Relaxed crystal structures

AgCoS2 (P63/mmc), relaxed in r2SCAN+rVV10:
{"group": "P6_3/mmc", "cell": {"a": 3.328, "c": 14.111}, "sites": [["Ag", "2c", "1/3", "2/3", 0.25], ["Co", "2a", 0, 0, 0], ["S", "4f", "1/3", "2/3", 0.0816]]}
